Relaxed point defects in InLiHgCd3Te2Se4 (P-421m)

Each is one defect in a periodic cell, named by the atoms that it adds and removes. Nearby atoms may have rearranged, and its site needn't be the most stable one. Unless it was free, the lattice is the bulk crystal's, which may come from another functional.

One Cd vacancy (Cd23Hg8In8Li8Se32Te16), relaxed in r2SCAN:
95
Lattice="12.4391 0 0 0 12.4391 0 0 0 18.7354" pbc="T T T"
In 6.233 0.08 0.019
In 3.074 3.125 0.01
Te 1.536 1.548 1.737
Te 7.876 1.473 1.749
Te 4.671 4.671 1.718
Te 10.868 4.655 1.688
Te 1.536 7.775 1.737
Te 7.77 7.794 1.69
Te 4.69 10.839 1.718
Te 10.785 10.995 1.735
Li 12.106 9.143 3.166
Li 6.357 3.149 3.261
Li 12.376 3.104 3.362
Li 6.235 9.296 3.399
Hg 3.3 0.029 3.614
Hg 9.331 6.219 3.705
Hg 3.107 6.177 3.787
Hg 9.466 0.009 4.484
Se 5 1.668 4.736
Se 7.625 4.637 4.821
Se 1.483 4.484 4.851
Se 10.967 7.83 4.896
Se 4.665 7.941 4.856
Se 7.719 10.705 4.89
Se 11.09 1.769 4.992
Se 1.65 11.589 5.519
Cd 3.203 2.908 6.21
Cd 9.294 3.149 6.287
Cd 0.09 6.21 6.335
Cd 6.105 6.212 6.338
Cd 6.282 0.003 6.364
Cd 9.352 9.274 6.527
Cd 3.16 9.47 6.472
Se 1.687 0.867 7.192
Se 10.963 10.954 7.678
Se 4.567 4.581 7.803
Se 10.843 4.744 7.817
Se 1.553 7.838 7.833
Se 7.813 1.574 7.865
Se 7.724 7.673 7.87
Se 4.877 10.825 7.925
Cd 3.153 12.317 9.239
Cd 9.372 12.307 9.22
Cd 6.196 3.097 9.318
Cd 3.086 6.229 9.279
Cd 12.305 9.397 9.273
Cd 9.294 6.219 9.413
Cd 6.312 9.228 9.475
Cd 12.032 3.392 9.661
Se 4.59 1.53 10.767
Se 1.559 4.64 10.822
Se 1.539 10.864 10.79
Se 10.836 1.463 10.869
Se 7.748 4.613 10.866
Se 4.636 7.711 10.861
Se 10.89 7.771 10.86
Se 7.809 10.888 10.878
Cd 3.075 9.318 12.312
Cd 6.166 12.436 12.294
Cd 9.276 3.039 12.389
Cd 3.101 3.061 12.356
Cd 0.011 6.222 12.362
Cd 6.204 6.177 12.376
Cd 9.346 9.323 12.381
Cd 0.055 12.41 12.359
Se 10.796 4.713 13.825
Se 4.55 10.955 13.823
Se 7.781 1.433 13.872
Se 1.627 1.472 13.886
Se 4.553 4.709 13.863
Se 1.638 7.683 13.866
Se 7.839 7.681 13.862
Se 10.819 10.972 13.869
Hg 6.21 9.348 15
Hg 12.427 9.308 15.041
Hg 6.189 3.096 15.091
Hg 12.408 3.097 15.078
Li 9.335 6.201 15.24
Li 3.109 6.207 15.27
Li 3.112 12.426 15.26
Li 9.305 12.423 15.266
Te 4.593 1.532 17.01
Te 10.852 1.517 16.983
Te 1.557 4.706 16.995
Te 7.791 4.691 16.971
Te 4.627 7.765 16.984
Te 10.826 7.769 16.978
Te 1.571 10.907 16.98
Te 7.74 10.923 16.988
In 9.281 3.076 18.72
In 6.212 6.228 18.706
In 12.399 6.24 18.714
In 3.073 9.322 18.715
In 9.329 9.391 18.718
In 12.424 12.413 18.732
